Relaxed structures from a DFT study of Mg on Si's site next to N on O's site in SiO2 (P3221)

They can include metastable forms, forms that only their symmetry keeps from distorting, and reference structures, such as a clean host or a free molecule. Many lattices were held, and may come from another functional. Learned potentials proposed many of the starting structures, and made any amorphous part.

A supercell with the defect (1 Mg, 1 N, 47 O and 23 Si atoms, charge +2, net moment 1 μB), relaxed in r2SCAN:
72
Lattice="0 -8.5203 -5.416 0 8.5203 -5.416 9.8384 0 -5.416" pbc="T T T"
O 8.08 0.639 -13.888
O 8.812 3.059 -13.25
O 6.251 -1.146 -13.247
Si 7.187 0.033 -12.667
Si 9.529 -4.266 -12.631
Si 9.683 4.247 -12.596
O 8.619 -3.09 -12.029
O 6.22 1.143 -12.011
O 8.72 5.393 -12.011
O 8.184 -0.543 -11.533
O 3.207 -0.65 -11.359
O 5.813 3.635 -11.421
Si 8.64 -1.938 -10.889
Si 6.293 2.212 -10.788
Si 8.654 6.487 -10.818
Si 3.76 -2.093 -10.731
O 3.064 2.438 -10.373
O 7.829 2.38 -10.327
O 7.647 -5.867 -10.191
O 5.211 -1.793 -10.137
O 7.715 -2.393 -9.659
O 7.61 6.004 -9.687
O 2.751 -2.576 -9.585
O 5.43 1.758 -9.506
Si 3.856 1.987 -9.09
Si 8.733 1.957 -9.065
Si 8.579 -6.471 -9.043
Si 6.274 -2.207 -8.992
Si 6.191 6.244 -8.982
Si 1.29 -2.285 -8.948
O 5.851 -3.638 -8.363
O 3.309 0.606 -8.411
O 8.226 0.6 -8.36
O 5.656 4.863 -8.369
O 0.877 -3.638 -8.134
O 8.665 3.152 -7.965
O 1.358 -1.083 -7.878
O 3.782 3.103 -7.881
O 3.872 -5.309 -7.82
O 6.297 -1.119 -7.804
Si 2.332 0.053 -7.267
Si 4.968 -4.273 -7.21
Si 7.27 0.02 -7.19
Si 4.699 4.24 -7.228
O 3.891 -3.207 -6.55
O 1.426 1.197 -6.582
O 3.781 5.44 -6.595
O 6.34 1.165 -6.538
O 3.216 -0.634 -6.07
O 0.543 -4.974 -5.957
O 8.215 -0.615 -6.033
O 0.787 3.678 -6.002
O 5.601 3.665 -6.018
Mg 2.47 -4.565 -5.792
N 0.354 -6.541 -5.713
Si 3.77 -1.988 -5.457
Si 1.341 2.287 -5.397
Si 6.204 2.306 -5.419
O 0.292 -1.767 -4.857
O 2.806 2.56 -4.755
O 5.115 -1.728 -4.661
O 0.272 6.618 -4.716
O 2.631 -2.761 -4.517
O 0.227 -6.712 -4.447
O 0.412 1.76 -4.176
O 5.261 1.786 -4.197
Si 1.246 -2.36 -3.727
Si 3.818 2.122 -3.603
O 0.748 -3.665 -2.973
O 3.263 0.773 -2.853
O 1.567 -1.212 -2.602
Si 2.675 -0.326 -1.951

A supercell with the defect (1 Mg, 1 N, 47 O and 23 Si atoms, charge +2, net moment 1 μB), relaxed in HSE06:
72
Lattice="0 -8.5203 -5.416 0 8.5203 -5.416 9.8384 0 -5.416" pbc="T T T"
O 8.097 0.651 -13.894
O 6.271 -1.138 -13.263
O 8.824 3.057 -13.249
Si 7.208 0.036 -12.683
Si 9.531 -4.267 -12.638
Si 9.692 4.238 -12.595
O 8.637 -3.112 -11.999
O 6.238 1.13 -12.011
O 8.733 5.378 -12.001
O 8.202 -0.557 -11.559
O 3.201 -0.664 -11.361
O 5.818 3.617 -11.427
Si 8.634 -1.939 -10.885
Si 6.296 2.199 -10.794
Si 8.649 6.471 -10.816
Si 3.75 -2.102 -10.728
O 3.065 2.428 -10.377
O 7.826 2.368 -10.325
O 7.627 -5.852 -10.165
O 5.187 -1.791 -10.116
O 7.69 -2.381 -9.673
O 7.582 5.993 -9.711
O 2.733 -2.586 -9.595
O 5.426 1.75 -9.519
Si 8.599 -6.462 -9.053
Si 3.86 1.988 -9.096
Si 8.738 1.958 -9.072
Si 6.263 -2.192 -8.985
Si 6.184 6.245 -8.98
Si 1.289 -2.285 -8.936
O 3.318 0.618 -8.404
O 5.853 -3.612 -8.336
O 8.245 0.613 -8.345
O 5.667 4.874 -8.345
O 0.902 -3.626 -8.086
O 8.675 3.173 -7.996
O 1.37 -1.071 -7.889
O 3.79 3.116 -7.902
O 3.891 -5.305 -7.836
O 6.308 -1.097 -7.812
Si 2.343 0.054 -7.27
Si 4.972 -4.278 -7.204
Si 7.29 0.023 -7.185
Si 4.703 4.236 -7.222
O 1.441 1.187 -6.572
O 3.786 5.429 -6.584
O 3.893 -3.228 -6.526
O 6.369 1.161 -6.523
O 3.225 -0.65 -6.087
O 0.537 -5.032 -5.972
O 8.23 -0.635 -6.043
O 5.59 3.644 -6.018
O 0.802 3.667 -6.012
N 0.328 -6.479 -5.751
Mg 2.468 -4.56 -5.75
Si 3.76 -1.996 -5.454
Si 1.347 2.281 -5.399
Si 6.204 2.297 -5.408
O 0.272 -1.758 -4.834
O 2.802 2.555 -4.746
O 0.247 6.592 -4.683
O 5.086 -1.734 -4.636
O 0.218 -6.661 -4.467
O 2.605 -2.757 -4.528
O 0.412 1.76 -4.185
O 5.248 1.761 -4.209
Si 1.236 -2.349 -3.717
Si 3.819 2.119 -3.602
O 0.75 -3.655 -2.966
O 3.258 0.787 -2.833
O 1.574 -1.202 -2.604
Si 2.672 -0.318 -1.944

A supercell with the defect (1 Mg, 1 N, 47 O and 23 Si atoms, charge +2, net moment 1 μB), relaxed in PBEsol:
72
Lattice="0 -8.5203 -5.416 0 8.5203 -5.416 9.8384 0 -5.416" pbc="T T T"
O 8.068 0.65 -13.893
O 6.259 -1.176 -13.275
O 8.964 3.049 -13.328
Si 7.17 0.023 -12.679
Si 9.479 -4.298 -12.62
Si 9.778 4.255 -12.626
O 8.619 -3.08 -12.036
O 6.154 1.114 -12.036
O 8.747 5.349 -12.024
O 8.175 -0.534 -11.524
O 5.855 3.645 -11.449
O 3.123 -0.658 -11.297
Si 8.656 -1.93 -10.877
Si 6.256 2.189 -10.81
Si 8.7 6.404 -10.786
Si 3.762 -2.091 -10.714
O 3.006 2.554 -10.476
O 7.809 2.286 -10.36
O 7.649 -5.809 -10.192
O 5.234 -1.736 -10.168
O 7.731 -2.41 -9.642
O 7.696 5.892 -9.621
O 2.828 -2.637 -9.509
O 5.352 1.785 -9.535
Si 3.759 2.059 -9.175
Si 8.61 -6.486 -9.092
Si 8.715 1.932 -9.073
Si 6.271 -2.182 -8.997
Si 6.23 6.21 -9.019
Si 1.352 -2.359 -8.881
O 3.172 0.657 -8.549
O 5.767 -3.598 -8.37
O 5.602 4.855 -8.415
O 8.265 0.59 -8.294
O 0.996 -3.728 -7.982
O 8.597 3.202 -8.046
O 3.688 3.125 -7.912
O 3.813 -5.278 -7.793
O 1.373 -1.141 -7.824
O 6.308 -1.114 -7.787
Si 2.353 0.052 -7.302
Si 4.646 4.24 -7.257
Si 4.936 -4.224 -7.163
Si 7.304 -0.013 -7.127
O 1.417 1.144 -6.554
O 3.753 5.448 -6.587
O 6.357 1.126 -6.475
O 3.801 -3.229 -6.446
Mg 2.383 -4.765 -6.327
O 3.382 -0.579 -6.194
O 5.558 3.639 -6.051
O 8.248 -0.676 -5.971
O 0.846 3.674 -5.999
O 0.433 -5.1 -5.944
N 0.356 -6.621 -5.825
Si 3.833 -1.909 -5.421
Si 1.352 2.262 -5.391
Si 6.199 2.313 -5.4
O 0.333 -1.773 -4.882
O 5.312 -1.735 -4.829
O 2.824 2.53 -4.743
O 0.33 6.482 -4.67
O 0.18 -6.902 -4.576
O 2.799 -2.318 -4.223
O 0.417 1.764 -4.149
O 5.288 1.805 -4.13
Si 1.279 -2.211 -3.656
Si 3.82 2.103 -3.568
O 0.872 -3.587 -2.947
O 3.249 0.772 -2.782
O 1.298 -1.035 -2.472
Si 2.535 -0.268 -1.864

A supercell with the defect (1 Mg, 1 N, 47 O and 23 Si atoms, charge +2, net moment 1 μB), relaxed in RPBE:
72
Lattice="0 -8.5203 -5.416 0 8.5203 -5.416 9.8384 0 -5.416" pbc="T T T"
O 8.087 0.593 -13.898
O 8.817 3.045 -13.263
O 6.226 -1.175 -13.224
Si 9.525 -4.277 -12.651
Si 7.168 0.021 -12.654
Si 9.68 4.255 -12.606
O 8.615 -3.074 -12.049
O 6.184 1.161 -12.04
O 8.699 5.419 -12.047
O 8.167 -0.52 -11.487
O 5.795 3.671 -11.399
O 3.196 -0.593 -11.317
Si 8.648 -1.94 -10.878
Si 6.289 2.224 -10.793
Si 8.679 6.511 -10.828
Si 3.775 -2.07 -10.746
O 3.072 2.386 -10.385
O 7.85 2.398 -10.364
O 7.665 -5.87 -10.224
O 5.258 -1.768 -10.194
O 2.797 -2.591 -9.57
O 7.75 -2.438 -9.622
O 7.692 5.986 -9.641
O 5.46 1.735 -9.483
Si 8.568 -6.501 -9.052
Si 8.725 1.947 -9.07
Si 3.867 1.956 -9.082
Si 1.299 -2.293 -8.979
Si 6.273 -2.224 -9
Si 6.227 6.231 -8.996
O 5.8 -3.661 -8.389
O 3.321 0.556 -8.411
O 8.221 0.555 -8.396
O 5.653 4.831 -8.423
O 0.827 -3.68 -8.246
O 3.748 3.093 -7.873
O 8.607 3.127 -7.94
O 3.829 -5.342 -7.807
O 1.338 -1.122 -7.849
O 6.254 -1.139 -7.791
Si 2.313 0.044 -7.257
Si 4.913 -4.276 -7.205
Si 7.243 0.02 -7.204
Si 4.684 4.252 -7.246
O 1.37 1.209 -6.623
O 6.293 1.189 -6.59
O 3.755 5.484 -6.647
O 3.82 -3.199 -6.53
O 0.552 -4.96 -5.969
O 3.211 -0.581 -6.019
O 8.19 -0.577 -6.01
O 0.782 3.71 -5.985
O 5.592 3.71 -6.004
N 0.402 -6.634 -5.724
Mg 2.439 -4.53 -5.622
Si 3.795 -1.949 -5.433
Si 1.333 2.291 -5.405
Si 6.194 2.317 -5.436
O 0.326 -1.733 -4.87
O 2.828 2.562 -4.803
O 0.339 6.689 -4.793
O 5.213 -1.705 -4.738
O 0.252 -6.813 -4.471
O 2.693 -2.683 -4.392
O 0.432 1.748 -4.15
O 5.277 1.76 -4.192
Si 1.24 -2.303 -3.677
Si 3.81 2.102 -3.615
O 0.771 -3.679 -2.997
O 3.236 0.717 -2.909
O 1.42 -1.161 -2.488
Si 2.602 -0.287 -1.905
